Relaxed structures from a DFT study of B2H6 adsorbed on Si(100)-(2×1), with one Cl on each dimer atom

They can include metastable forms and reference structures, such as a clean host or a free molecule. Learned potentials proposed many of the starting structures, and made any amorphous part.

A slab (B2Cl8H22Si56), relaxed in r2SCAN+rVV10 with the first 32 atoms held:
88
Lattice="10.8715 0 0 0 10.8715 0 0 0 32" pbc="T T F"
H 0.805 0.805 5.004
H 6.24 0.804 5
H 1.913 1.913 5.004
H 7.35 1.914 5
H 3.523 3.523 5.004
H 8.958 3.522 5
H 4.63 4.63 5.004
H 10.068 4.632 5
H 0.804 6.24 5
H 6.241 6.241 5.004
H 7.348 7.348 5.004
H 1.914 7.35 5
H 3.522 8.958 5
H 8.959 8.959 5.004
H 4.632 10.068 5
H 10.066 10.066 5.004
Si 0 0 5.927
Si 5.436 0 5.927
Si 2.718 2.718 5.927
Si 8.154 2.718 5.927
Si 0 5.436 5.927
Si 5.436 5.436 5.927
Si 2.718 8.154 5.927
Si 8.154 8.154 5.927
Si 4.077 1.359 7.286
Si 9.513 1.359 7.286
Si 1.359 4.077 7.286
Si 6.795 4.077 7.286
Si 4.077 6.795 7.286
Si 9.513 6.795 7.286
Si 1.359 9.513 7.286
Si 6.795 9.513 7.286
Si 8.132 0.022 8.643
Si 5.458 2.696 8.643
Si 10.85 2.74 8.643
Si 8.176 5.414 8.642
Si 2.696 5.458 8.642
Si 0.022 8.133 8.643
Si 5.414 8.176 8.643
Si 2.74 10.85 8.643
Si 1.359 1.359 9.923
Si 4.077 4.077 9.922
Si 6.795 6.795 9.921
Si 9.513 9.513 9.923
Si 6.795 1.358 10.077
Si 9.513 4.077 10.077
Si 1.36 6.795 10.077
Si 4.077 9.514 10.077
Si 0 0 11.246
Si 2.719 2.717 11.244
Si 5.436 5.436 11.242
Si 8.153 8.155 11.245
Si 5.436 0 11.476
Si 8.155 2.717 11.473
Si 0 5.436 11.472
Si 2.717 8.155 11.473
Si 9.579 1.294 12.727
Si 4.012 1.425 12.727
Si 1.423 4.011 12.723
Si 6.729 4.141 12.721
Si 4.143 6.731 12.721
Si 9.449 6.862 12.723
Si 6.86 9.447 12.727
Si 1.293 9.579 12.726
Si 2.215 0.504 13.94
Si 0.504 2.215 13.94
Si 4.932 3.225 13.937
Si 3.22 4.934 13.931
Si 7.652 5.938 13.931
Si 5.94 7.647 13.937
Si 10.368 8.657 13.94
Si 8.657 10.368 13.94
Cl 2.716 0.006 15.873
Cl 0.009 2.715 15.874
Cl 5.423 2.75 15.88
Cl 2.727 5.433 15.867
Cl 8.147 5.439 15.867
Cl 5.448 8.121 15.88
Cl 10.864 8.158 15.874
Cl 8.156 10.866 15.873
H 5.441 5.435 17.82
H 3.998 4.381 18.803
H 6.904 4.409 18.8
B 4.566 5.425 18.801
B 6.317 5.443 18.8
H 3.978 6.458 18.802
H 6.885 6.487 18.803
H 5.442 5.434 19.78

A slab (B2Cl8H22Si56), relaxed in r2SCAN+rVV10 with the first 32 atoms held:
88
Lattice="10.8715 0 0 0 10.8715 0 0 0 32" pbc="T T F"
H 0.805 0.805 5.004
H 6.24 0.804 5
H 1.913 1.913 5.004
H 7.35 1.914 5
H 3.523 3.523 5.004
H 8.958 3.522 5
H 4.63 4.63 5.004
H 10.068 4.632 5
H 0.804 6.24 5
H 6.241 6.241 5.004
H 7.348 7.348 5.004
H 1.914 7.35 5
H 3.522 8.958 5
H 8.959 8.959 5.004
H 4.632 10.068 5
H 10.066 10.066 5.004
Si 0 0 5.927
Si 5.436 0 5.927
Si 2.718 2.718 5.927
Si 8.154 2.718 5.927
Si 0 5.436 5.927
Si 5.436 5.436 5.927
Si 2.718 8.154 5.927
Si 8.154 8.154 5.927
Si 4.077 1.359 7.286
Si 9.513 1.359 7.286
Si 1.359 4.077 7.286
Si 6.795 4.077 7.286
Si 4.077 6.795 7.286
Si 9.513 6.795 7.286
Si 1.359 9.513 7.286
Si 6.795 9.513 7.286
Si 8.133 0.021 8.643
Si 5.458 2.696 8.642
Si 10.85 2.74 8.643
Si 8.175 5.415 8.643
Si 2.696 5.458 8.643
Si 0.022 8.132 8.643
Si 5.414 8.175 8.643
Si 2.74 10.85 8.643
Si 1.359 1.359 9.921
Si 4.078 4.077 9.921
Si 6.795 6.795 9.923
Si 9.513 9.512 9.923
Si 6.795 1.358 10.077
Si 9.513 4.077 10.077
Si 1.359 6.795 10.077
Si 4.077 9.512 10.077
Si 0 -0.001 11.244
Si 2.718 2.718 11.241
Si 5.436 5.436 11.244
Si 8.154 8.153 11.246
Si 8.154 2.718 11.473
Si 0 5.437 11.473
Si 2.718 8.154 11.475
Si 5.437 10.87 11.473
Si 9.578 1.293 12.724
Si 4.011 1.423 12.72
Si 1.426 4.012 12.721
Si 6.73 4.142 12.724
Si 4.143 6.73 12.726
Si 9.447 6.86 12.728
Si 6.861 9.447 12.727
Si 1.293 9.578 12.726
Si 2.216 0.503 13.937
Si 0.506 2.215 13.931
Si 4.93 3.22 13.931
Si 3.221 4.932 13.936
Si 7.65 5.936 13.94
Si 5.94 7.649 13.941
Si 10.368 8.658 13.941
Si 8.657 10.37 13.939
Cl 2.71 0.009 15.872
Cl 8.163 0.003 15.875
Cl 0.02 2.719 15.868
Cl 5.416 2.716 15.867
Cl 2.727 5.426 15.872
Cl 8.144 5.431 15.875
Cl 5.446 8.147 15.876
Cl 10.862 8.161 15.876
H 8.16 2.68 17.718
H 9.582 1.59 18.691
H 6.677 1.666 18.679
B 9.032 2.643 18.702
B 7.281 2.691 18.696
H 6.73 3.743 18.709
H 9.636 3.667 18.717
H 8.153 2.654 19.679

A slab (B2Cl8H22Si56), relaxed in r2SCAN+rVV10 with the first 32 atoms held:
88
Lattice="10.8715 0 0 0 10.8715 0 0 0 32" pbc="T T F"
H 0.805 0.805 5.004
H 6.24 0.804 5
H 1.913 1.913 5.004
H 7.35 1.914 5
H 3.523 3.523 5.004
H 8.958 3.522 5
H 4.63 4.63 5.004
H 10.068 4.632 5
H 0.804 6.24 5
H 6.241 6.241 5.004
H 7.348 7.348 5.004
H 1.914 7.35 5
H 3.522 8.958 5
H 8.959 8.959 5.004
H 4.632 10.068 5
H 10.066 10.066 5.004
Si 0 0 5.927
Si 5.436 0 5.927
Si 2.718 2.718 5.927
Si 8.154 2.718 5.927
Si 0 5.436 5.927
Si 5.436 5.436 5.927
Si 2.718 8.154 5.927
Si 8.154 8.154 5.927
Si 4.077 1.359 7.286
Si 9.513 1.359 7.286
Si 1.359 4.077 7.286
Si 6.795 4.077 7.286
Si 4.077 6.795 7.286
Si 9.513 6.795 7.286
Si 1.359 9.513 7.286
Si 6.795 9.513 7.286
Si 8.132 0.022 8.643
Si 5.458 2.696 8.643
Si 10.85 2.74 8.643
Si 8.176 5.414 8.643
Si 2.697 5.457 8.643
Si 0.022 8.132 8.642
Si 5.414 8.176 8.642
Si 2.74 10.85 8.643
Si 1.36 1.36 9.923
Si 4.077 4.076 9.923
Si 6.794 6.794 9.921
Si 9.514 9.513 9.921
Si 6.795 1.36 10.077
Si 9.513 4.077 10.077
Si 1.359 6.794 10.077
Si 4.077 9.513 10.077
Si 0 0.001 11.244
Si 2.718 2.718 11.247
Si 5.436 5.435 11.244
Si 8.154 8.154 11.241
Si 5.435 0.001 11.473
Si 8.154 2.718 11.475
Si 0.001 5.435 11.473
Si 2.718 8.154 11.473
Si 9.579 1.294 12.726
Si 4.012 1.424 12.728
Si 1.425 4.011 12.728
Si 6.729 4.142 12.726
Si 4.142 6.729 12.724
Si 9.446 6.859 12.72
Si 6.862 9.448 12.72
Si 1.294 9.578 12.724
Si 2.215 0.501 13.94
Si 0.505 2.213 13.941
Si 4.932 3.222 13.941
Si 3.222 4.935 13.94
Si 7.651 5.939 13.936
Si 5.942 7.651 13.931
Si 10.366 8.656 13.931
Si 8.657 10.368 13.936
Cl 0.01 2.71 15.876
Cl 5.426 2.725 15.876
Cl 2.728 5.44 15.875
Cl 8.145 5.446 15.872
Cl 5.455 8.155 15.867
Cl 10.852 8.152 15.868
Cl 2.708 10.867 15.876
Cl 8.163 10.861 15.872
H 2.72 8.157 17.719
H 4.149 7.087 18.703
H 1.243 7.156 18.703
B 3.595 8.139 18.699
B 1.845 8.182 18.7
H 1.292 9.233 18.699
H 4.197 9.164 18.695
H 2.721 8.163 19.68

A slab (B2Cl8H22Si56), relaxed in r2SCAN+rVV10 with the first 32 atoms held:
88
Lattice="10.8715 0 0 0 10.8715 0 0 0 32" pbc="T T F"
H 0.805 0.805 5.004
H 6.24 0.804 5
H 1.913 1.913 5.004
H 7.35 1.914 5
H 3.523 3.523 5.004
H 8.958 3.522 5
H 4.63 4.63 5.004
H 10.068 4.632 5
H 0.804 6.24 5
H 6.241 6.241 5.004
H 7.348 7.348 5.004
H 1.914 7.35 5
H 3.522 8.958 5
H 8.959 8.959 5.004
H 4.632 10.068 5
H 10.066 10.066 5.004
Si 0 0 5.927
Si 5.436 0 5.927
Si 2.718 2.718 5.927
Si 8.154 2.718 5.927
Si 0 5.436 5.927
Si 5.436 5.436 5.927
Si 2.718 8.154 5.927
Si 8.154 8.154 5.927
Si 4.077 1.359 7.286
Si 9.513 1.359 7.286
Si 1.359 4.077 7.286
Si 6.795 4.077 7.286
Si 4.077 6.795 7.286
Si 9.513 6.795 7.286
Si 1.359 9.513 7.286
Si 6.795 9.513 7.286
Si 8.132 0.022 8.643
Si 5.458 2.697 8.642
Si 10.85 2.74 8.643
Si 8.176 5.414 8.643
Si 2.697 5.457 8.643
Si 0.022 8.132 8.642
Si 5.414 8.176 8.642
Si 2.739 10.85 8.643
Si 1.359 1.36 9.923
Si 4.077 4.077 9.922
Si 6.795 6.795 9.921
Si 9.513 9.513 9.921
Si 6.795 1.36 10.077
Si 9.513 4.076 10.077
Si 1.359 6.795 10.076
Si 4.077 9.513 10.076
Si -0.001 0.001 11.244
Si 2.718 2.718 11.245
Si 5.437 5.436 11.244
Si 8.154 8.154 11.241
Si 5.435 0.002 11.473
Si 8.154 2.719 11.475
Si 0.001 5.435 11.473
Si 2.718 8.154 11.472
Si 9.578 1.294 12.726
Si 4.011 1.425 12.726
Si 1.425 4.012 12.726
Si 6.73 4.143 12.727
Si 4.141 6.729 12.722
Si 9.447 6.86 12.721
Si 6.861 9.449 12.72
Si 1.295 9.58 12.722
Si 2.214 0.504 13.939
Si 0.503 2.215 13.939
Si 4.933 3.222 13.939
Si 3.222 4.933 13.939
Si 7.649 5.944 13.937
Si 5.938 7.653 13.93
Si 10.37 8.656 13.93
Si 8.658 10.365 13.936
Cl 2.709 0.005 15.873
Cl 0.001 2.713 15.872
Cl 5.434 2.724 15.872
Cl 2.727 5.432 15.873
Cl 8.14 5.47 15.88
Cl 5.442 8.154 15.865
Cl 10.864 8.158 15.866
Cl 8.166 10.841 15.879
H 8.146 8.165 17.814
H 6.7 7.119 18.803
H 9.607 7.141 18.801
B 7.271 8.162 18.795
B 9.022 8.176 18.795
H 6.685 9.196 18.792
H 9.592 9.219 18.792
H 8.147 8.174 19.775
